Relaxed point defects in VRe4C3 (P-6m2)

Each is one defect in a periodic cell, named by the atoms that it adds and removes. Nearby atoms may have rearranged, and its site needn't be the most stable one. Unless it was free, the lattice is the bulk crystal's, which may come from another functional.

Cu in place of one V atom (C36CuRe48V11), relaxed in r2SCAN:
96
Lattice="-8.4918 -4.9027 0 8.4918 -4.9027 0 0 0 12.6043" pbc="T T T"
Cu 0 -8.171 0
V -7.05 -5.7 0
V -4.242 -5.722 0
V -1.385 -5.707 0
V 1.385 -5.707 0
V 4.242 -5.722 0
V 7.05 -5.7 0
V -5.665 -3.302 0
V -2.831 -3.268 0
V 0 -3.265 0
V 2.831 -3.268 0
V 5.665 -3.302 0
C -2.835 -6.534 1.383
C 0 -6.45 1.413
C 2.835 -6.534 1.383
C -7.001 -4.129 1.413
C -4.244 -4.083 1.385
C -1.418 -4.085 1.385
C 1.418 -4.085 1.385
C 4.244 -4.083 1.385
C 7.001 -4.129 1.413
C -2.829 -1.637 1.385
C 0 -1.639 1.383
C 2.829 -1.637 1.385
Re 0 -8.171 2.681
Re -4.247 -5.719 2.729
Re -1.421 -5.716 2.732
Re 1.421 -5.716 2.732
Re 4.247 -5.719 2.729
Re -5.655 -3.265 2.732
Re -2.831 -3.268 2.728
Re 0 -3.269 2.729
Re 2.831 -3.268 2.728
Re 5.655 -3.265 2.732
Re -1.416 -0.824 2.732
Re 1.416 -0.824 2.732
Re -1.41 -8.985 4.889
Re 1.41 -8.985 4.889
Re -2.829 -6.538 4.902
Re 0 -6.543 4.889
Re 2.829 -6.538 4.902
Re -4.247 -4.085 4.899
Re -1.415 -4.087 4.899
Re 1.415 -4.087 4.899
Re 4.247 -4.085 4.899
Re -2.83 -1.634 4.899
Re 0 -1.632 4.902
Re 2.83 -1.634 4.899
C 0 -8.171 6.302
C -7.077 -5.717 6.302
C -4.244 -5.721 6.302
C -1.413 -5.721 6.302
C 1.413 -5.721 6.302
C 4.244 -5.721 6.302
C 7.077 -5.717 6.302
C -5.663 -3.27 6.302
C -2.831 -3.268 6.302
C 0 -3.266 6.302
C 2.831 -3.268 6.302
C 5.663 -3.27 6.302
Re -1.41 -8.985 7.715
Re 1.41 -8.985 7.715
Re -2.829 -6.538 7.702
Re 0 -6.543 7.715
Re 2.829 -6.538 7.702
Re -4.247 -4.085 7.705
Re -1.415 -4.087 7.705
Re 1.415 -4.087 7.705
Re 4.247 -4.085 7.705
Re -2.83 -1.634 7.705
Re 0 -1.632 7.702
Re 2.83 -1.634 7.705
Re 0 -8.171 9.923
Re -4.247 -5.719 9.875
Re -1.421 -5.716 9.872
Re 1.421 -5.716 9.872
Re 4.247 -5.719 9.875
Re -5.655 -3.265 9.872
Re -2.831 -3.268 9.876
Re 0 -3.269 9.875
Re 2.831 -3.268 9.876
Re 5.655 -3.265 9.872
Re -1.416 -0.824 9.872
Re 1.416 -0.824 9.872
C -2.835 -6.534 11.222
C 0 -6.45 11.192
C 2.835 -6.534 11.222
C -7.001 -4.129 11.192
C -4.244 -4.083 11.219
C -1.418 -4.085 11.219
C 1.418 -4.085 11.219
C 4.244 -4.083 11.219
C 7.001 -4.129 11.192
C -2.829 -1.637 11.219
C 0 -1.639 11.222
C 2.829 -1.637 11.219

Cu in place of one Re atom (C36CuRe47V12), relaxed in r2SCAN:
96
Lattice="-8.4918 -4.9027 0 8.4918 -4.9027 0 0 0 12.6043" pbc="T T T"
V -0.005 -8.169 0.004
V -4.247 -5.719 0.004
V -1.421 -5.717 0.003
V 1.415 -5.721 0.004
V 4.251 -5.717 0.003
V -5.657 -3.266 0.004
V -2.826 -3.265 0.003
V 0 -3.274 0.003
V 2.83 -3.274 0.003
V 5.656 -3.265 0.003
V -1.414 -0.816 0.004
V 1.415 -0.822 0.004
C -1.411 -8.974 1.396
C -2.837 -6.533 1.391
C -0.01 -6.548 1.396
C 2.84 -6.548 1.396
C -7.076 -4.086 1.351
C -4.251 -4.072 1.396
C -1.415 -4.086 1.39
C 1.415 -4.093 1.391
C 4.246 -4.086 1.39
C -2.824 -1.631 1.391
C 0.014 -1.637 1.396
C 2.816 -1.637 1.396
Re -2.835 -8.166 2.733
Re 0.009 -8.176 2.719
Re -7.076 -5.709 2.719
Re -4.259 -5.712 2.736
Re -1.422 -5.719 2.733
Re 1.415 -5.735 2.736
Re 4.253 -5.719 2.733
Re -5.67 -3.274 2.719
Re -2.826 -3.263 2.733
Re 0.002 -3.275 2.733
Re 2.828 -3.275 2.733
Re -1.402 -0.81 2.736
Re -1.419 -8.984 4.897
Re -2.838 -6.533 4.897
Re -0.006 -6.536 4.897
Re 2.836 -6.536 4.897
Cu -7.076 -4.086 4.887
Re -4.242 -4.081 4.897
Re -1.415 -4.086 4.899
Re 1.415 -4.094 4.897
Re 4.246 -4.086 4.899
Re -2.823 -1.63 4.897
Re 0.002 -1.64 4.897
Re 2.829 -1.64 4.897
C -2.835 -8.166 6.303
C -0.036 -8.15 6.343
C -4.253 -5.716 6.291
C -1.422 -5.719 6.303
C 1.415 -5.728 6.291
C 4.253 -5.719 6.303
C -2.826 -3.263 6.303
C 0.002 -3.275 6.303
C 2.828 -3.275 6.303
C -5.625 -3.247 6.343
C 1.415 -0.859 6.343
C -1.409 -0.813 6.291
Re -7.076 -4.086 7.624
Re -1.418 -8.985 7.698
Re -2.836 -6.534 7.707
Re -0.004 -6.536 7.698
Re 2.835 -6.536 7.698
Re -4.243 -4.082 7.698
Re -1.415 -4.086 7.703
Re 1.415 -4.091 7.707
Re 4.246 -4.086 7.703
Re -2.826 -1.631 7.707
Re 0.001 -1.639 7.698
Re 2.829 -1.639 7.698
Re -2.832 -8.167 9.873
Re 0.001 -8.172 9.874
Re -7.076 -5.718 9.874
Re -4.256 -5.714 9.884
Re -1.42 -5.721 9.873
Re 1.415 -5.731 9.884
Re 4.25 -5.721 9.873
Re -5.663 -3.269 9.874
Re -2.829 -3.264 9.873
Re 0.003 -3.272 9.873
Re 2.828 -3.272 9.873
Re -1.405 -0.811 9.884
C -1.416 -8.981 11.212
C -2.835 -6.534 11.219
C -0.007 -6.54 11.212
C 2.837 -6.54 11.212
C -7.076 -4.086 11.214
C -4.245 -4.078 11.212
C -1.415 -4.086 11.212
C 1.415 -4.091 11.219
C 4.246 -4.086 11.212
C -2.826 -1.631 11.219
C 0.006 -1.639 11.212
C 2.825 -1.639 11.212

Cu in place of one C atom (C35CuRe48V12, net moment 1.2 μB), relaxed in r2SCAN:
96
Lattice="-8.4918 -4.9027 0 8.4918 -4.9027 0 0 0 12.6043" pbc="T T T"
V -2.883 -8.14 0.006
V -4.247 -5.716 0.012
V -1.465 -5.686 0.006
V 1.418 -5.723 0.012
V 4.302 -5.686 0.006
V 0.001 -3.329 0.006
V 2.835 -3.328 0.006
V -2.773 -3.238 0.006
V -1.409 -0.814 0.012
Cu -7.071 -4.083 0.888
C -1.435 -8.973 1.416
C -2.849 -6.523 1.395
C -0.02 -6.523 1.416
C 2.856 -6.522 1.416
C -4.22 -4.071 1.417
C -1.412 -4.084 1.414
C 1.418 -4.109 1.395
C 4.248 -4.084 1.414
C 0.003 -1.659 1.416
C 2.833 -1.658 1.416
C -2.806 -1.62 1.395
Re -2.842 -8.16 2.747
Re -4.254 -5.712 2.741
Re -1.428 -5.711 2.747
Re 1.418 -5.731 2.741
Re 4.265 -5.71 2.748
Re -2.813 -3.257 2.748
Re 0.004 -3.284 2.747
Re 2.832 -3.284 2.747
Re -1.402 -0.809 2.74
Re -0.024 -8.154 2.761
Re -5.631 -3.251 2.761
Re 1.418 -0.846 2.761
Re -1.415 -8.979 4.91
Re -2.835 -6.531 4.913
Re -0.005 -6.537 4.91
Re 2.841 -6.537 4.91
Re -7.074 -4.084 4.911
Re -4.241 -4.076 4.91
Re -1.413 -4.084 4.909
Re 1.418 -4.092 4.913
Re 4.249 -4.084 4.909
Re -2.821 -1.629 4.913
Re 0.008 -1.639 4.91
Re 2.828 -1.639 4.91
C -2.829 -8.167 6.308
C 0.003 -8.17 6.313
C -7.074 -5.718 6.313
C -4.25 -5.715 6.304
C -1.416 -5.719 6.308
C 1.418 -5.727 6.304
C 4.251 -5.719 6.308
C -5.659 -3.267 6.313
C -2.827 -3.265 6.308
C 0.004 -3.269 6.308
C 2.831 -3.269 6.308
C -1.406 -0.812 6.303
Re -1.411 -8.983 7.713
Re -2.833 -6.533 7.709
Re 0 -6.539 7.713
Re 2.835 -6.539 7.713
Re -7.074 -4.084 7.715
Re -4.245 -4.081 7.713
Re -1.413 -4.084 7.706
Re 1.418 -4.09 7.709
Re 4.248 -4.084 7.706
Re -2.823 -1.63 7.709
Re 0.007 -1.633 7.713
Re 2.829 -1.633 7.712
Re 0.01 -8.174 9.903
Re -7.074 -5.71 9.903
Re -4.241 -5.72 9.867
Re -1.424 -5.71 9.864
Re 1.417 -5.716 9.867
Re 4.259 -5.71 9.864
Re -5.667 -3.272 9.903
Re -2.815 -3.262 9.864
Re 0 -3.281 9.864
Re 2.835 -3.281 9.864
Re 5.65 -3.262 9.864
Re -1.415 -0.817 9.867
C -2.846 -6.526 11.22
C -0.011 -6.494 11.193
C 2.846 -6.493 11.192
C -4.2 -4.095 11.192
C -1.413 -4.085 11.201
C 1.418 -4.104 11.22
C 4.248 -4.084 11.201
C 7.036 -4.094 11.192
C -0.028 -1.666 11.192
C 2.863 -1.666 11.193
C -2.811 -1.623 11.22
C -7.074 -4.084 11.344
V -0.325 -7.982 12.537
V -5.328 -3.076 12.536
V 1.417 -1.193 12.537
